Relaxed crystal structures

Zr3NbO (Pm-3m), relaxed in r2SCAN:
{"group": "Pm-3m", "cell": {"a": 4.487}, "sites": [["Zr", "3c", 0, 0.5, 0.5], ["Nb", "1a", 0, 0, 0], ["O", "1b", 0.5, 0.5, 0.5]]}

ZrO (P-62m), relaxed in r2SCAN:
{"group": "P-62m", "cell": {"a": 5.283, "c": 3.195}, "sites": [["Zr", "1a", 0, 0, 0], ["Zr", "2d", "1/3", "2/3", 0.5], ["O", "3f", 0.4058, 0, 0]]}

Zr3O2 (R-3c), relaxed in r2SCAN:
{"group": "R-3c", "cell": {"a": 5.603, "c": 15.866}, "sites": [["Zr", "18e", 0.3312, 0, 0.25], ["O", "12c", 0, 0, 0.1627]]}

ZrNb2 (I4/mmm), relaxed in r2SCAN:
{"group": "I4/mmm", "cell": {"a": 3.382, "c": 10.35}, "sites": [["Zr", "2a", 0, 0, 0], ["Nb", "4e", 0, 0, 0.3176]]}

ZrNb (P4/nmm), relaxed in r2SCAN:
{"group": "P4/nmm", "origin": 2, "cell": {"a": 3.379, "c": 7.212}, "sites": [["Zr", "2c", 0.25, 0.25, 0.146], ["Nb", "2c", 0.25, 0.25, 0.5995]]}

Zr6O (P-31m), relaxed in r2SCAN:
{"group": "P-31m", "cell": {"a": 5.649, "c": 5.183}, "sites": [["Zr", "6k", 0.3303, 0, 0.2535], ["O", "1a", 0, 0, 0]]}

Zr4O (R-3), relaxed in r2SCAN:
{"group": "R-3", "cell": {"a": 5.653, "c": 31.114}, "sites": [["Zr", "18f", 0.0011, 0.3302, 0.2076], ["Zr", "18f", 0.0016, 0.3427, 0.3747], ["O", "3a", 0, 0, 0], ["O", "6c", 0, 0, 0.25]]}

Zr3O (R32), relaxed in r2SCAN:
{"group": "R32", "cell": {"a": 5.653, "c": 31.166}, "sites": [["Zr", "9d", 0.3401, 0, 0], ["Zr", "9e", 0.3425, 0, 0.5], ["Zr", "18f", 0.0011, 0.6593, 0.0836], ["O", "6c", 0, 0, 0.2085], ["O", "6c", 0, 0, 0.3748]]}

Zr5O2 (C2/c), relaxed in r2SCAN:
{"group": "C2/c", "cell": {"a": 14.263, "b": 5.661, "c": 6.132, "beta": 104.74}, "sites": [["Zr", "4e", 0, 0.0923, 0.25], ["Zr", "8f", 0.1028, 0.4201, 0.9547], ["Zr", "8f", 0.1999, 0.0812, 0.6495], ["O", "8f", 0.151, 0.2462, 0.2995]]}

Zr2O (P312), relaxed in r2SCAN:
{"group": "P312", "cell": {"a": 5.654, "c": 10.418}, "sites": [["Zr", "6l", 0.0098, 0.3342, 0.8712], ["Zr", "6l", 0.3337, 0.0001, 0.3741], ["O", "1a", 0, 0, 0], ["O", "1b", 0, 0, 0.5], ["O", "1c", "1/3", "2/3", 0], ["O", "1f", "2/3", "1/3", 0.5], ["O", "2h", "1/3", "2/3", 0.2575]]}

Zr6O (P-31c), relaxed in r2SCAN:
{"group": "P-31c", "cell": {"a": 5.648, "c": 10.356}, "sites": [["Zr", "12i", 0.005, 0.3372, 0.1222], ["O", "2c", "1/3", "2/3", 0.25]]}
